Relaxed crystal structures

ThGe3 (Pm-3m), relaxed in r2SCAN:
{"group": "Pm-3m", "cell": {"a": 4.39}, "sites": [["Th", "1a", 0, 0, 0], ["Ge", "3c", 0, 0.5, 0.5]]}
